Relaxed structures: RbSrCl3

In RbSrCl3, every Sr atom was replaced by Ca or Ba. Each began in the structure of RbSrCl3, and the atoms and the lattice relaxed within its symmetry.

RbCaCl3 (P4/mbm), relaxed in HSE06 (VASP):
{"group": "P4/mbm", "cell": {"a": 7.501, "c": 5.472}, "sites": [["Ca", "2a", 0, 0, 0], ["Cl", "2b", 0, 0, 0.5], ["Cl", "4g", 0.1905, 0.6905, 0], ["Rb", "2c", 0, 0.5, 0.5]]}

RbCaCl3 (P4/mbm), relaxed in PBEsol (GPAW):
{"group": "P4/mbm", "cell": {"a": 7.357, "c": 5.402}, "sites": [["Ca", "2a", 0, 0, 0], ["Cl", "2b", 0, 0, 0.5], ["Cl", "4g", 0.1863, 0.6863, 0], ["Rb", "2c", 0, 0.5, 0.5]]}

RbCaCl3 (P4/mbm), relaxed in r2SCAN (VASP):
{"group": "P4/mbm", "cell": {"a": 7.445, "c": 5.456}, "sites": [["Ca", "2a", 0, 0, 0], ["Cl", "2b", 0, 0, 0.5], ["Cl", "4g", 0.189, 0.689, 0], ["Rb", "2c", 0, 0.5, 0.5]]}

RbBaCl3 (P4/mbm), unstable to distortion according to a learned potential, relaxed in PBEsol (GPAW):
{"group": "P4/mbm", "cell": {"a": 7.968, "c": 5.933}, "sites": [["Ba", "2a", 0, 0, 0], ["Cl", "2b", 0, 0, 0.5], ["Cl", "4g", 0.1572, 0.6572, 0], ["Rb", "2c", 0, 0.5, 0.5]]}

RbBaCl3 (P4/mbm), unstable to distortion according to a learned potential, relaxed in r2SCAN (VASP):
{"group": "P4/mbm", "cell": {"a": 8.051, "c": 5.991}, "sites": [["Ba", "2a", 0, 0, 0], ["Cl", "2b", 0, 0, 0.5], ["Cl", "4g", 0.159, 0.659, 0], ["Rb", "2c", 0, 0.5, 0.5]]}

RbCaCl3 (P4/mbm), held on the lattice of RbSrCl3, relaxed in HSE06 (VASP):
{"group": "P4/mbm", "cell": {"a": 7.779, "c": 5.724}, "sites": [["Ca", "2a", 0, 0, 0], ["Cl", "2b", 0, 0, 0.5], ["Cl", "4g", 0.202, 0.702, 0], ["Rb", "2c", 0, 0.5, 0.5]]}

RbCaCl3 (P4/mbm), held on the lattice of RbSrCl3, relaxed in PBEsol (GPAW):
{"group": "P4/mbm", "cell": {"a": 7.628, "c": 5.654}, "sites": [["Ca", "2a", 0, 0, 0], ["Cl", "2b", 0, 0, 0.5], ["Cl", "4g", 0.1971, 0.6971, 0], ["Rb", "2c", 0, 0.5, 0.5]]}

RbCaCl3 (P4/mbm), held on the lattice of RbSrCl3, relaxed in r2SCAN (VASP):
{"group": "P4/mbm", "cell": {"a": 7.719, "c": 5.717}, "sites": [["Ca", "2a", 0, 0, 0], ["Cl", "2b", 0, 0, 0.5], ["Cl", "4g", 0.2012, 0.7012, 0], ["Rb", "2c", 0, 0.5, 0.5]]}
